Relaxed structures from a DFT study of an O vacancy holding one H in amorphous In-Ga oxide (In:Ga = 3:1)

They can include metastable forms and reference structures, such as a clean host or a free molecule. Learned potentials proposed many of the starting structures, and made any amorphous part.

A periodic cell (Ga18HIn54O107, charge +1), relaxed in r2SCAN:
180
Lattice="13.2113 0 0 0 13.2113 0 0 0 13.2113" pbc="T T T"
In 5.069 2.676 0.151
In 6.292 7.638 0.165
O 12.411 11.519 0.208
O 1.833 12.102 0.232
O 11.624 1.131 0.426
O 12.177 8.784 0.537
O 9.566 3.654 0.624
O 1.012 1.515 0.688
O 2.988 3.655 0.737
In 8.539 10.004 0.656
In 7.775 0.493 0.758
In 5.463 11.17 0.798
O 7.685 6.089 0.887
O 12.201 5.53 1.005
O 1.644 6.973 1.001
In 3.317 8.317 1.203
In 2.774 0.41 1.286
O 5.863 4.13 1.343
In 0.773 10.582 1.258
In 10.867 12.374 1.337
O 7.356 11.724 1.579
O 5.011 7.09 1.839
O 7.563 8.482 1.826
Ga 12.84 1.692 1.892
O 10.193 7.125 1.917
O 6.578 1.643 2.03
Ga 0.352 6.214 2.037
O 4.767 9.715 2.035
O 4.432 12.49 2.137
O 9.282 0.219 2.235
In 10.707 4.681 2.209
O 9.84 10.578 2.275
Ga 2.463 3.514 2.474
Ga 5.093 5.38 2.463
Ga 8.45 6.76 2.46
In 11.237 8.942 2.532
O 2.224 9.694 2.642
O 11.612 2.838 2.699
O 12.142 0.179 2.839
O 3.559 1.872 2.807
In 7.292 3.423 2.932
O 12.772 10.4 3.027
O 8.853 4.914 3.14
O 1.776 12.667 3.13
O 0.933 4.925 3.238
O 3.483 4.921 3.184
O 12.923 7.541 3.2
O 1 2.388 3.308
Ga 8.523 11.823 3.348
In 6.161 8.844 3.37
In 5.417 0.65 3.489
In 3.406 11.243 3.658
In 10.456 1.164 3.889
O 6.239 4.97 3.857
O 8.715 2.394 4.237
O 8.016 7.406 4.185
In 0.94 9.053 4.172
In 13.171 12.12 4.168
O 11.307 5.072 4.34
In 2.348 1.107 4.377
O 7.119 12.78 4.377
In 12.851 3.594 4.48
O 10.675 8.591 4.539
O 7.849 10.159 4.463
O 9.93 12.347 4.493
In 2.327 5.704 4.717
O 5.401 7.529 4.799
O 4.957 10.314 4.763
O 5.911 2.248 4.856
In 11.937 6.968 5.048
O 3.982 13.062 4.971
O 2.488 7.85 5.072
Ga 8.95 8.746 5.074
O 1.47 10.892 5.213
In 9.665 4 5.349
O 11.315 2.416 5.428
In 6.822 6.173 5.48
O 2.981 3.871 5.629
H 13.062 8.622 5.648
In 7.612 1.274 5.78
Ga 4.772 3.313 5.827
O 0.593 6.126 5.922
In 6.66 11.227 5.947
O 12.339 12.897 5.861
In 4.291 8.71 6
O 1.702 1.308 6.28
O 8.681 5.582 6.427
In 10.371 12.164 6.492
O 0.275 3.654 6.616
O 5.692 4.686 6.59
O 9.276 0.624 6.875
O 11.332 6.26 6.929
O 8.971 8.44 6.907
In 12.826 1.384 7.037
O 8.47 2.962 6.967
O 6.197 13.095 6.99
In 1.471 7.673 7.096
In 4.059 0.089 7.162
Ga 2.105 3.038 7.186
O 4.149 2.193 7.262
In 1.147 11.115 7.253
O 5.63 9.782 7.369
Ga 12.79 5.205 7.522
O 8.305 11.269 7.464
O 3.504 7.539 7.569
O 3.245 11.383 7.572
O 6.441 6.883 7.68
Ga 9.76 6.895 7.664
O 11.342 10.929 7.792
In 7.668 4.543 8.108
In 4.617 5.8 8.094
O 0.619 9.268 8.056
Ga 9.605 1.893 8.27
O 0.452 12.741 8.328
O 11.434 1.81 8.516
O 2.984 4.312 8.474
Ga 6.532 8.5 8.45
In 9.627 9.884 8.527
O 1.104 2.14 8.616
O 0.597 6.44 8.609
Ga 4.261 10.42 8.839
In 7.245 12.707 8.816
O 11.968 4.522 9.04
O 8.938 6.008 9.128
O 10.584 8.017 9.121
O 5.91 4.341 9.21
In 4.434 2.72 9.34
O 3.434 0.71 9.506
O 8.82 0.716 9.541
O 8.856 3.301 9.533
O 5.377 11.736 9.513
Ga 1.572 0.508 9.624
In 12.681 8.077 9.604
O 7.888 9.077 9.596
O 6.06 1.352 9.749
In 12.36 11.574 9.652
O 5.282 8.901 9.806
In 12.815 2.847 10.037
In 2.018 5.553 10.022
O 4.116 6.305 10.145
O 3.027 9.806 10.104
In 10.309 4.661 10.238
O 10.328 10.802 10.303
O 1.192 12.192 10.731
In 8.766 7.493 10.754
Ga 3.712 8.101 10.777
O 12.846 9.795 10.809
In 7.672 2.075 10.912
O 1.896 7.461 10.854
In 6.43 10.361 10.901
O 7.593 12.049 10.857
O 11.699 13.062 10.972
In 4.898 0.144 11.131
O 0.885 1.51 11.129
O 1.066 4.154 11.103
In 5.654 5.164 11.128
In 9.629 12.653 11.099
O 11.231 3.177 11.415
O 4.28 3.508 11.386
O 6.879 6.809 11.508
O 12.298 7.044 11.462
In 2.504 10.967 11.734
O 9.613 5.786 11.9
O 7.159 3.863 11.982
In 11.239 10.069 12.148
O 4.6 11.507 12.139
In 2.136 2.822 12.274
In 0.067 0.03 12.402
O 9.062 1.212 12.375
O 9.619 8.602 12.417
O 6.337 1.098 12.503
In 0.706 7.826 12.506
O 4.337 8.075 12.54
O 3.631 1.189 12.688
Ga 10.493 2.34 12.839
O 6.723 9.723 12.827
O 9.728 11.514 12.938
Ga 8.353 4.822 12.989
In 10.98 6.973 13.114
O 1.902 9.45 13.079

A periodic cell (Ga18HIn54O107, charge +1), relaxed in HSE06:
180
Lattice="13.2113 0 0 0 13.2113 0 0 0 13.2113" pbc="T T T"
In 5.032 2.713 0.104
In 6.285 7.641 0.17
O 12.418 11.521 0.218
O 1.843 12.091 0.256
O 11.62 1.126 0.42
O 12.171 8.799 0.535
O 9.589 3.665 0.593
O 1.006 1.49 0.691
O 2.949 3.657 0.728
In 8.543 10 0.654
In 7.762 0.51 0.772
In 5.464 11.164 0.812
O 7.681 6.085 0.878
O 12.192 5.551 1.018
O 1.637 6.992 1.014
In 3.325 8.316 1.203
In 2.779 0.4 1.29
In 0.778 10.58 1.263
In 10.865 12.369 1.326
O 5.845 4.087 1.351
O 7.356 11.734 1.563
O 4.984 7.047 1.796
O 7.557 8.48 1.82
Ga 12.834 1.676 1.888
O 10.188 7.156 1.893
Ga 0.348 6.226 2.046
O 4.797 9.683 2.019
O 6.624 1.626 2.097
O 9.288 0.211 2.225
In 10.715 4.665 2.196
O 4.427 12.476 2.163
O 9.834 10.581 2.275
Ga 8.459 6.757 2.442
Ga 2.464 3.501 2.47
Ga 5.081 5.357 2.454
In 11.243 8.951 2.53
O 11.615 2.832 2.69
O 2.239 9.711 2.652
O 12.135 0.172 2.841
O 3.547 1.855 2.803
In 7.304 3.429 2.923
O 12.787 10.402 3.03
O 8.864 4.903 3.097
O 3.478 4.895 3.196
O 12.924 7.554 3.203
O 1.768 12.676 3.157
O 1.001 2.409 3.299
O 0.92 4.945 3.254
Ga 8.522 11.836 3.342
In 6.188 8.874 3.374
In 5.414 0.65 3.501
In 3.389 11.259 3.688
O 6.249 4.966 3.836
In 10.454 1.17 3.87
O 8.72 2.401 4.245
O 8.041 7.385 4.174
In 0.955 9.053 4.173
In 13.168 12.116 4.174
O 11.303 5.064 4.336
In 2.336 1.116 4.372
O 7.111 12.765 4.388
In 12.847 3.595 4.476
O 10.683 8.581 4.528
O 7.842 10.142 4.469
O 9.909 12.374 4.5
In 2.316 5.693 4.719
O 5.448 7.551 4.781
O 4.939 10.317 4.774
O 5.896 2.221 4.899
In 11.942 6.962 5.038
O 3.967 13.08 4.978
O 2.499 7.832 5.057
Ga 8.959 8.727 5.064
O 1.466 10.893 5.229
O 11.316 2.415 5.407
In 9.676 3.988 5.354
In 6.828 6.162 5.46
H 13.077 8.627 5.64
O 2.985 3.889 5.658
In 7.62 1.267 5.772
Ga 4.765 3.303 5.855
O 0.592 6.142 5.926
O 12.33 12.906 5.853
In 4.304 8.68 5.983
In 6.664 11.215 5.956
O 1.658 1.354 6.246
O 8.67 5.559 6.415
In 10.374 12.182 6.482
O 0.263 3.677 6.62
O 5.688 4.692 6.576
O 9.239 0.597 6.902
O 11.327 6.257 6.914
O 8.991 8.433 6.894
In 12.821 1.385 7.03
O 8.489 2.95 6.967
O 6.204 13.08 7
In 4.095 0.091 7.142
In 1.475 7.665 7.093
Ga 2.086 3.045 7.19
O 4.13 2.178 7.282
In 1.185 11.106 7.27
O 5.596 9.776 7.374
Ga 12.782 5.22 7.529
O 3.503 7.508 7.531
O 8.268 11.248 7.481
O 3.254 11.433 7.608
O 6.424 6.896 7.661
Ga 9.768 6.9 7.666
O 11.299 10.947 7.789
O 0.633 9.262 8.037
In 7.683 4.531 8.095
In 4.624 5.794 8.085
Ga 9.597 1.879 8.276
O 0.46 12.707 8.345
O 11.428 1.811 8.496
O 2.991 4.306 8.488
Ga 6.514 8.501 8.452
In 9.613 9.881 8.524
O 1.087 2.122 8.609
O 0.597 6.451 8.618
In 7.25 12.697 8.823
Ga 4.27 10.438 8.853
O 11.962 4.53 9.048
O 8.943 6.004 9.119
O 10.591 8.021 9.108
O 5.92 4.338 9.183
In 4.43 2.72 9.355
O 8.851 3.293 9.528
O 5.386 11.739 9.54
Ga 1.569 0.507 9.643
O 3.426 0.746 9.57
O 8.809 0.714 9.558
In 12.673 8.086 9.598
O 7.886 9.054 9.588
In 12.327 11.577 9.632
O 6.055 1.357 9.777
O 5.292 8.914 9.82
In 12.814 2.857 10.022
In 2.035 5.556 10.022
O 4.136 6.311 10.131
O 3.046 9.816 10.122
In 10.296 4.645 10.231
O 10.309 10.798 10.297
In 8.763 7.489 10.753
Ga 3.727 8.103 10.785
O 12.821 9.815 10.769
O 1.212 12.206 10.765
In 7.669 2.074 10.92
O 1.926 7.442 10.879
In 6.443 10.361 10.907
O 7.601 12.037 10.853
O 11.687 13.028 10.98
In 4.894 0.158 11.149
O 0.844 1.513 11.132
O 1.092 4.14 11.078
In 5.686 5.17 11.092
In 9.62 12.638 11.106
O 11.222 3.16 11.391
O 4.312 3.538 11.383
O 6.886 6.809 11.52
O 12.319 7.085 11.473
In 2.517 10.973 11.751
O 9.635 5.799 11.883
O 7.193 3.884 11.952
In 11.245 10.07 12.136
O 4.599 11.538 12.17
In 2.088 2.803 12.292
In 0.062 0.011 12.395
O 9.05 1.202 12.382
O 9.627 8.604 12.4
O 6.324 1.128 12.53
In 0.727 7.824 12.511
O 4.345 8.102 12.544
O 3.615 1.212 12.699
Ga 10.492 2.329 12.822
O 6.732 9.727 12.825
O 9.743 11.492 12.937
Ga 8.372 4.838 12.974
In 10.989 6.994 13.109
O 1.897 9.456 13.083
